Relaxed structures from a DFT study of the reaction Cl* + AlMe2* → AlMe2Cl (ligand's removal by a reducing agent's fragment; following AlMe2Cl → AlMe2* + Cl*; the grafted Al is bonded to three Ir of the surface) on bare Ir(111)

They can include metastable forms and reference structures, such as a clean host or a free molecule. Learned potentials proposed many of the starting structures, and made any amorphous part.

A slab (AlC2ClH6Ir64), relaxed in r2SCAN+rVV10 with the first 32 atoms held:
74
Lattice="10.8437 0 0 -5.4218 9.3909 0 0 0 25" pbc="T T F"
Ir 0 1.565 6
Ir 2.711 1.565 6
Ir 5.422 1.565 6
Ir 8.133 1.565 6
Ir -1.355 3.913 6
Ir 1.355 3.913 6
Ir 4.066 3.913 6
Ir 6.777 3.913 6
Ir -2.711 6.261 6
Ir 0 6.261 6
Ir 2.711 6.261 6
Ir 5.422 6.261 6
Ir -4.066 8.608 6
Ir -1.355 8.608 6
Ir 1.355 8.608 6
Ir 4.066 8.608 6
Ir 1.355 0.783 8.213
Ir 4.066 0.783 8.213
Ir 6.777 0.783 8.213
Ir 9.488 0.783 8.213
Ir 0 3.13 8.213
Ir 2.711 3.13 8.213
Ir 5.422 3.13 8.213
Ir 8.133 3.13 8.213
Ir -1.356 5.478 8.213
Ir 1.355 5.478 8.213
Ir 4.066 5.478 8.213
Ir 6.777 5.478 8.213
Ir -2.711 7.826 8.213
Ir 0 7.826 8.213
Ir 2.711 7.826 8.213
Ir 5.422 7.826 8.213
Ir -0.003 0.003 10.389
Ir 2.707 0.008 10.393
Ir 5.418 0 10.391
Ir 6.747 2.338 10.42
Ir -1.353 2.352 10.378
Ir 1.375 2.361 10.447
Ir 4.053 2.351 10.382
Ir 0.016 4.691 10.409
Ir 2.703 4.696 10.428
Ir 5.41 4.703 10.382
Ir 8.129 4.695 10.386
Ir 1.346 7.033 10.375
Ir 4.06 7.036 10.387
Ir 6.764 7.039 10.39
Ir -1.355 7.065 10.428
Ir 2.708 9.389 10.383
Ir -0.024 1.552 12.557
Ir 2.681 1.561 12.58
Ir 5.464 1.585 12.59
Ir 8.143 1.565 12.561
Ir -1.375 3.91 12.553
Ir 4.108 3.905 12.589
Ir 6.787 3.921 12.566
Ir -2.721 6.248 12.567
Ir -0.007 6.267 12.564
Ir 2.701 6.319 12.606
Ir 5.431 6.265 12.572
Ir -4.099 8.587 12.56
Ir -1.359 8.558 12.595
Ir 1.385 8.597 12.559
Ir 4.064 8.613 12.567
Ir 1.315 3.905 12.791
Cl 4.073 0.741 14.518
Al 3 4.861 14.56
C 0.988 3.714 14.915
H 0.041 3.179 14.998
H 1.714 3.09 15.454
H 0.827 4.654 15.461
C 3.53 5.132 16.408
H 4.462 5.701 16.434
H 3.7 4.18 16.918
H 2.776 5.687 16.97

A slab (AlC2ClH6Ir64), relaxed in r2SCAN+rVV10 with the first 32 atoms held:
74
Lattice="10.8437 0 0 -5.4218 9.3909 0 0 0 25" pbc="T T F"
Ir 0 1.565 6
Ir 2.711 1.565 6
Ir 5.422 1.565 6
Ir 8.133 1.565 6
Ir -1.355 3.913 6
Ir 1.355 3.913 6
Ir 4.066 3.913 6
Ir 6.777 3.913 6
Ir -2.711 6.261 6
Ir 0 6.261 6
Ir 2.711 6.261 6
Ir 5.422 6.261 6
Ir -4.066 8.608 6
Ir -1.355 8.608 6
Ir 1.355 8.608 6
Ir 4.066 8.608 6
Ir 1.355 0.783 8.213
Ir 4.066 0.783 8.213
Ir 6.777 0.783 8.213
Ir 9.488 0.783 8.213
Ir 0 3.13 8.213
Ir 2.711 3.13 8.213
Ir 5.422 3.13 8.213
Ir 8.133 3.13 8.213
Ir -1.356 5.478 8.213
Ir 1.355 5.478 8.213
Ir 4.066 5.478 8.213
Ir 6.777 5.478 8.213
Ir -2.711 7.826 8.213
Ir 0 7.826 8.213
Ir 2.711 7.826 8.213
Ir 5.422 7.826 8.213
Ir 2.707 0.007 10.392
Ir 5.418 0 10.392
Ir 10.841 0.003 10.388
Ir 6.747 2.337 10.421
Ir -1.354 2.352 10.378
Ir 1.374 2.361 10.447
Ir 4.053 2.351 10.383
Ir 0.016 4.691 10.408
Ir 2.704 4.696 10.427
Ir 5.411 4.703 10.382
Ir 8.129 4.694 10.385
Ir 1.346 7.032 10.375
Ir 4.059 7.036 10.387
Ir 6.764 7.039 10.39
Ir -1.355 7.065 10.428
Ir 2.708 9.389 10.383
Ir -0.025 1.552 12.557
Ir 2.68 1.561 12.578
Ir 5.463 1.584 12.593
Ir 8.142 1.565 12.561
Ir -1.376 3.909 12.553
Ir 4.108 3.906 12.588
Ir 6.787 3.921 12.566
Ir -2.72 6.246 12.567
Ir -0.008 6.266 12.564
Ir 2.702 6.317 12.605
Ir 5.431 6.266 12.572
Ir -4.098 8.587 12.56
Ir -1.36 8.557 12.594
Ir 1.385 8.596 12.558
Ir 4.065 8.612 12.567
Ir 1.315 3.906 12.79
Cl 4.082 0.742 14.52
Al 2.993 4.858 14.562
C 0.995 3.709 14.916
H 0.07 3.136 14.999
H 1.739 3.113 15.464
H 0.798 4.646 15.453
C 3.543 5.13 16.404
H 4.376 5.837 16.426
H 3.888 4.194 16.85
H 2.74 5.527 17.028

A slab (AlC2ClH6Ir64), relaxed in r2SCAN+rVV10 with the first 32 atoms held:
74
Lattice="10.8437 0 0 -5.4218 9.3909 0 0 0 25" pbc="T T F"
Ir 0 1.565 6
Ir 2.711 1.565 6
Ir 5.422 1.565 6
Ir 8.133 1.565 6
Ir -1.355 3.913 6
Ir 1.355 3.913 6
Ir 4.066 3.913 6
Ir 6.777 3.913 6
Ir -2.711 6.261 6
Ir 0 6.261 6
Ir 2.711 6.261 6
Ir 5.422 6.261 6
Ir -4.066 8.608 6
Ir -1.355 8.608 6
Ir 1.355 8.608 6
Ir 4.066 8.608 6
Ir 1.355 0.783 8.213
Ir 4.066 0.783 8.213
Ir 6.777 0.783 8.213
Ir 9.488 0.783 8.213
Ir 0 3.13 8.213
Ir 2.711 3.13 8.213
Ir 5.422 3.13 8.213
Ir 8.133 3.13 8.213
Ir -1.356 5.478 8.213
Ir 1.355 5.478 8.213
Ir 4.066 5.478 8.213
Ir 6.777 5.478 8.213
Ir -2.711 7.826 8.213
Ir 0 7.826 8.213
Ir 2.711 7.826 8.213
Ir 5.422 7.826 8.213
Ir 2.707 0.009 10.388
Ir 5.421 0.003 10.386
Ir 8.137 0.008 10.39
Ir 6.762 2.337 10.428
Ir -1.344 2.358 10.399
Ir 4.055 2.351 10.391
Ir 0.007 4.682 10.413
Ir 2.696 4.689 10.405
Ir 5.419 4.698 10.39
Ir 8.127 4.698 10.364
Ir -4.067 7.047 10.39
Ir 1.352 7.035 10.387
Ir 4.063 7.044 10.391
Ir -1.353 7.065 10.422
Ir 5.42 9.387 10.366
Ir 1.361 2.353 10.454
Ir 4.091 3.945 12.55
Ir 0.001 1.52 12.608
Ir 2.698 1.57 12.582
Ir 5.467 1.59 12.593
Ir 8.136 1.558 12.581
Ir 6.791 3.93 12.564
Ir -1.383 3.951 12.599
Ir -2.716 6.252 12.563
Ir 0.01 6.275 12.567
Ir 2.721 6.281 12.558
Ir 5.431 6.262 12.568
Ir -4.095 8.591 12.556
Ir -1.352 8.561 12.588
Ir 1.391 8.596 12.559
Ir 4.073 8.61 12.565
Ir 1.379 3.941 12.779
Cl 4.081 0.783 14.513
Al -0.295 2.969 14.57
C 1.744 4.094 14.902
H 2.724 4.57 14.978
H 1.858 3.143 15.442
H 1.061 4.756 15.45
C -0.815 2.703 16.42
H 9.053 2.214 16.451
H -0.1 2.07 16.951
H -0.893 3.651 16.957

A slab (AlC2ClH6Ir64), relaxed in r2SCAN+rVV10 with the first 32 atoms held:
74
Lattice="10.8437 0 0 -5.4218 9.3909 0 0 0 25" pbc="T T F"
Ir 0 1.565 6
Ir 2.711 1.565 6
Ir 5.422 1.565 6
Ir 8.133 1.565 6
Ir -1.356 3.913 6
Ir 1.356 3.913 6
Ir 4.066 3.913 6
Ir 6.777 3.913 6
Ir -2.711 6.261 6
Ir 0 6.261 6
Ir 2.711 6.261 6
Ir 5.422 6.261 6
Ir -4.066 8.608 6
Ir -1.356 8.608 6
Ir 1.356 8.608 6
Ir 4.066 8.608 6
Ir 1.356 0.783 8.214
Ir 4.066 0.783 8.214
Ir 6.777 0.783 8.214
Ir 9.488 0.783 8.214
Ir 0 3.13 8.214
Ir 2.711 3.13 8.214
Ir 5.422 3.13 8.214
Ir 8.133 3.13 8.214
Ir -1.356 5.478 8.214
Ir 1.356 5.478 8.214
Ir 4.066 5.478 8.214
Ir 6.777 5.478 8.214
Ir -2.711 7.826 8.214
Ir 0 7.826 8.214
Ir 2.711 7.826 8.214
Ir 5.422 7.826 8.214
Ir 2.705 0.004 10.392
Ir 5.417 0.003 10.388
Ir 8.13 0 10.383
Ir 10.842 0.001 10.389
Ir -1.332 2.34 10.417
Ir 4.027 2.335 10.413
Ir 1.356 2.371 10.421
Ir 6.771 2.351 10.379
Ir 0.017 4.696 10.41
Ir 2.706 4.699 10.427
Ir 5.41 4.7 10.383
Ir 8.13 4.696 10.386
Ir -1.354 7.04 10.388
Ir 1.345 7.036 10.375
Ir 4.061 7.036 10.385
Ir 6.762 7.064 10.426
Ir -0.05 1.577 12.581
Ir 2.754 1.565 12.593
Ir 5.439 1.565 12.566
Ir 8.115 1.569 12.561
Ir -1.385 3.923 12.556
Ir 4.124 3.885 12.602
Ir 6.779 3.91 12.563
Ir -2.708 6.249 12.566
Ir -0.014 6.282 12.56
Ir 2.701 6.327 12.602
Ir 5.425 6.253 12.57
Ir -4.066 8.556 12.589
Ir -1.327 8.591 12.56
Ir 1.353 8.617 12.565
Ir 4.033 8.601 12.558
Ir 1.322 3.936 12.77
Cl 1.366 0.676 14.509
Al 3.016 4.875 14.557
C 0.964 3.893 14.901
H -0.003 3.396 14.996
H 0.824 4.871 15.381
H 1.649 3.279 15.505
C 3.583 5.161 16.391
H 4.526 5.711 16.394
H 3.745 4.213 16.912
H 2.85 5.738 16.96
